Relaxed surfaces of SrSi4O9 (P-6c2)

Miller indices refer to the conventional cell with roughly a = 6.4 Å, c = 9.2 Å. A slab's termination, or an adsorbate's site, needn't be the most stable one. Unless it was free, the lattice is the bulk crystal's, which may come from another functional.

A (11-22) slab (54 O, 24 Si and 6 Sr atoms), relaxed in r2SCAN with the first 32 atoms held:
84
Lattice="11.0777 0 0 0 11.3763 0 0 0 23.5447" pbc="T T F"
O 7.926 2.538 10.248
O 10.47 2.473 10.345
O 4.931 11.291 10.555
O 2.387 11.225 10.652
Si 0.176 3.794 10.809
O 8.869 9.506 10.773
O 3.76 7.781 10.904
O 3.76 1.946 11.119
O 6.305 9.113 11.351
Si 3.058 3.346 11.467
O 1.442 3.205 11.674
Si 7.845 3.175 11.719
O 10.47 7.254 11.678
Sr 0 0.295 11.772
Si 3.693 0.295 11.772
O 7.926 4.777 11.77
Sr 5.539 5.983 11.772
Si 9.231 5.983 11.772
O 7.926 7.189 11.774
Si 7.845 8.79 11.826
O 10.47 4.711 11.866
O 1.442 8.76 11.87
Si 3.058 8.619 12.078
O 6.305 2.853 12.193
O 3.76 10.019 12.426
O 3.76 4.185 12.641
Si 0.176 8.172 12.736
O 8.869 2.459 12.772
O 2.387 0.74 12.893
O 4.931 0.675 12.989
O 10.47 9.493 13.2
O 7.926 9.428 13.296
O 6.879 5.31 7.552
O 3.948 4.57 8.022
O 2.491 0.194 8.075
O 9.18 9.339 8.159
O 8.802 3.423 8.262
Si 5.434 5.32 8.426
Sr 4.271 1.39 8.73
Si 7.88 4.764 8.836
O 2.469 6.64 8.894
O 4.952 6.761 8.928
O 2.401 9.005 8.959
O 4.86 9.154 9.035
O 9.174 0.588 9.092
Si 2.613 5.059 9.089
Sr 10.979 8.137 9.079
Si 3.69 7.951 9.245
Si 8.637 10.332 9.223
Si 1.903 10.613 9.21
Si 9.159 2.179 9.311
O 7.023 10.615 9.256
O 1.042 4.483 9.458
O 0.333 10.421 9.524
O 6.324 4.565 9.645
O 8.939 5.673 9.692
Si 5.76 9.991 10.071
O 3.412 4.476 10.359
O 3.412 7.49 13.186
Si 5.76 1.975 13.474
O 8.939 6.292 13.852
O 6.324 7.401 13.9
O 0.333 1.545 14.021
O 1.042 7.483 14.086
Si 9.159 9.787 14.233
Si 1.903 1.352 14.335
O 7.023 1.351 14.289
Si 8.637 1.634 14.321
Si 3.69 4.015 14.299
O 9.174 0.001 14.453
O 4.86 2.812 14.51
Sr 10.979 3.828 14.466
Si 2.613 6.906 14.456
O 2.401 2.96 14.586
O 4.952 5.204 14.617
O 2.469 5.326 14.651
Si 7.88 7.202 14.708
Sr 4.271 10.576 14.815
Si 5.434 6.646 15.119
O 8.802 8.543 15.283
O 9.18 2.627 15.386
O 2.491 0.396 15.469
O 3.948 7.396 15.522
O 6.879 6.656 15.992

A (11-22) slab (54 O, 24 Si and 6 Sr atoms), relaxed in r2SCAN with the first 51 atoms held:
84
Lattice="11.0777 0 0 0 11.3763 0 0 0 23.5447" pbc="T T F"
O 6.879 5.31 6.302
O 2.491 0.194 6.825
O 3.948 4.57 6.772
O 9.18 9.339 6.909
O 8.802 3.423 7.012
Si 5.434 5.32 7.176
Sr 4.271 1.39 7.48
Si 7.88 4.764 7.586
O 2.469 6.64 7.644
O 4.952 6.761 7.678
O 2.401 9.005 7.709
O 9.174 0.588 7.842
Si 2.613 5.059 7.839
Sr 10.979 8.137 7.829
O 4.86 9.154 7.785
Si 3.69 7.951 7.995
Si 8.637 10.332 7.973
Si 1.903 10.613 7.96
O 7.023 10.615 8.006
Si 9.159 2.179 8.061
O 1.042 4.483 8.208
O 0.333 10.421 8.274
O 6.324 4.565 8.395
O 8.939 5.673 8.442
Si 5.76 9.991 8.821
O 7.926 2.538 8.998
O 10.47 2.473 9.095
O 3.412 4.476 9.109
O 4.931 11.291 9.305
O 2.387 11.225 9.402
O 8.869 9.506 9.523
Si 0.176 3.794 9.559
O 3.76 7.781 9.654
O 3.76 1.946 9.869
O 6.305 9.113 10.101
Si 3.058 3.346 10.217
O 1.442 3.205 10.424
O 10.47 7.254 10.428
Sr 0 0.295 10.522
Si 3.693 0.295 10.522
Si 7.845 3.175 10.469
O 7.926 4.777 10.52
Sr 5.539 5.983 10.522
Si 9.231 5.983 10.522
O 7.926 7.189 10.524
O 10.47 4.711 10.616
O 1.442 8.76 10.62
Si 7.845 8.79 10.576
Si 3.058 8.619 10.828
O 6.305 2.853 10.943
O 3.76 10.019 11.176
O 8.828 2.209 11.455
O 3.697 4.155 11.453
O 2.465 0.793 11.59
Si 0.305 8.048 11.591
O 4.971 0.651 11.695
O 7.902 9.604 11.938
O 3.445 7.494 11.954
Si 5.776 1.943 12.213
O 10.502 9.262 12.25
O 8.946 6.249 12.587
O 6.331 7.357 12.671
O 0.42 1.401 12.836
O 1.136 7.338 12.867
Si 9.102 9.729 12.999
Si 2.007 1.248 13.092
O 6.999 1.279 13.064
Si 8.619 1.537 13.058
Si 3.702 3.939 13.094
Sr 11.063 3.694 13.23
Si 2.715 6.822 13.232
O 4.879 2.752 13.269
O 4.989 5.132 13.346
O 9.179 11.313 13.279
O 2.434 2.871 13.423
O 2.529 5.251 13.475
Si 7.868 7.109 13.458
Sr 4.535 10.493 13.507
Si 5.472 6.551 13.883
O 8.612 8.514 14.011
O 2.683 0.241 14.129
O 9.18 2.589 14.056
O 4.009 7.31 14.298
O 6.91 6.512 14.736

A (11-22) slab with H2O added as an adsorbate (2 H, 55 O, 24 Si and 6 Sr atoms), relaxed in r2SCAN with the first 51 atoms held:
87
Lattice="11.0777 0 0 0 11.3763 0 0 0 23.5447" pbc="T T F"
O 6.879 5.31 6.302
O 2.491 0.194 6.825
O 3.948 4.57 6.772
O 9.18 9.339 6.909
O 8.802 3.423 7.012
Si 5.434 5.32 7.176
Sr 4.271 1.39 7.48
Si 7.88 4.764 7.586
O 2.469 6.64 7.644
O 4.952 6.761 7.678
O 2.401 9.005 7.709
O 9.174 0.588 7.842
Si 2.613 5.059 7.839
Sr 10.979 8.137 7.829
O 4.86 9.154 7.785
Si 3.69 7.951 7.995
Si 8.637 10.332 7.973
Si 1.903 10.613 7.96
O 7.023 10.615 8.006
Si 9.159 2.179 8.061
O 1.042 4.483 8.208
O 0.333 10.421 8.274
O 6.324 4.565 8.395
O 8.939 5.673 8.442
Si 5.76 9.991 8.821
O 7.926 2.538 8.998
O 10.47 2.473 9.095
O 3.412 4.476 9.109
O 4.931 11.291 9.305
O 2.387 11.225 9.402
O 8.869 9.506 9.523
Si 0.176 3.794 9.559
O 3.76 7.781 9.654
O 3.76 1.946 9.869
O 6.305 9.113 10.101
Si 3.058 3.346 10.217
O 1.442 3.205 10.424
O 10.47 7.254 10.428
Sr 0 0.295 10.522
Si 3.693 0.295 10.522
Si 7.845 3.175 10.469
O 7.926 4.777 10.52
Sr 5.539 5.983 10.522
Si 9.231 5.983 10.522
O 7.926 7.189 10.524
O 10.47 4.711 10.616
O 1.442 8.76 10.62
Si 7.845 8.79 10.576
Si 3.058 8.619 10.828
O 6.305 2.853 10.943
O 3.76 10.019 11.176
O 8.828 2.209 11.427
O 3.724 4.201 11.415
Si 0.293 8.001 11.56
O 5.003 0.638 11.703
O 2.5 0.79 11.659
O 7.912 9.665 11.938
O 10.554 9.409 12.053
Si 5.789 1.951 12.232
O 3.523 7.69 12.162
O 9.139 6.143 12.41
O 0.347 1.689 12.648
O 0.796 7.073 12.713
O 6.687 7.462 12.712
Sr 5.472 9.906 12.826
Si 9.234 9.799 12.907
Si 1.901 1.522 12.967
Si 8.667 1.611 13.032
O 5.37 5.161 13.019
O 7.04 1.28 13.054
Si 3.818 4.055 13.051
Sr 10.975 4.065 13.137
O 4.886 2.789 13.281
O 2.426 3.07 13.312
O 9.245 11.373 13.252
Si 8.23 7.071 13.365
O 3.009 5.399 13.692
Si 3.225 7.017 13.674
Si 5.956 6.41 13.811
O 8.914 8.497 13.886
O 9.191 2.705 14.007
O 2.356 0.525 14.201
H 1.388 7.841 14.214
O 4.726 7.274 14.419
O 7.421 6.266 14.581
O 2.271 7.888 14.635
H 2.069 0.761 15.084

A (11-22) slab with H2O added as an adsorbate (2 H, 55 O, 24 Si and 6 Sr atoms), relaxed in r2SCAN with the first 51 atoms held:
87
Lattice="11.0777 0 0 0 11.3763 0 0 0 23.5447" pbc="T T F"
O 6.879 5.31 6.302
O 2.491 0.194 6.825
O 3.948 4.57 6.772
O 9.18 9.339 6.909
O 8.802 3.423 7.012
Si 5.434 5.32 7.176
Sr 4.271 1.39 7.48
Si 7.88 4.764 7.586
O 2.469 6.64 7.644
O 4.952 6.761 7.678
O 2.401 9.005 7.709
O 9.174 0.588 7.842
Si 2.613 5.059 7.839
Sr 10.979 8.137 7.829
O 4.86 9.154 7.785
Si 3.69 7.951 7.995
Si 8.637 10.332 7.973
Si 1.903 10.613 7.96
O 7.023 10.615 8.006
Si 9.159 2.179 8.061
O 1.042 4.483 8.208
O 0.333 10.421 8.274
O 6.324 4.565 8.395
O 8.939 5.673 8.442
Si 5.76 9.991 8.821
O 7.926 2.538 8.998
O 10.47 2.473 9.095
O 3.412 4.476 9.109
O 4.931 11.291 9.305
O 2.387 11.225 9.402
O 8.869 9.506 9.523
Si 0.176 3.794 9.559
O 3.76 7.781 9.654
O 3.76 1.946 9.869
O 6.305 9.113 10.101
Si 3.058 3.346 10.217
O 1.442 3.205 10.424
O 10.47 7.254 10.428
Sr 0 0.295 10.522
Si 3.693 0.295 10.522
Si 7.845 3.175 10.469
O 7.926 4.777 10.52
Sr 5.539 5.983 10.522
Si 9.231 5.983 10.522
O 7.926 7.189 10.524
O 10.47 4.711 10.616
O 1.442 8.76 10.62
Si 7.845 8.79 10.576
Si 3.058 8.619 10.828
O 6.305 2.853 10.943
O 3.76 10.019 11.176
O 8.835 2.213 11.451
O 3.702 4.154 11.451
O 2.46 0.791 11.586
Si 0.306 8.049 11.59
O 4.964 0.652 11.705
O 7.901 9.607 11.938
O 3.447 7.496 11.955
Si 5.777 1.94 12.215
O 10.502 9.264 12.247
O 8.944 6.252 12.588
O 6.332 7.379 12.679
O 0.429 1.41 12.843
O 1.138 7.339 12.867
Si 9.104 9.733 12.998
Si 2.016 1.253 13.087
O 7.008 1.293 13.063
Si 8.626 1.543 13.052
Si 3.71 3.95 13.091
Sr 11.067 3.7 13.233
Si 2.717 6.826 13.234
O 4.898 2.77 13.279
O 4.993 5.146 13.333
O 9.187 11.319 13.267
O 2.45 2.875 13.424
O 2.534 5.254 13.475
Si 7.873 7.115 13.461
Sr 4.61 10.394 13.505
Si 5.475 6.561 13.884
O 8.617 8.519 14.011
O 2.701 0.262 14.136
O 9.185 2.595 14.053
O 4.011 7.314 14.299
O 6.914 6.51 14.735
H 4 0.779 15.21
H 5.434 1.38 15.305
O 4.936 0.571 15.466
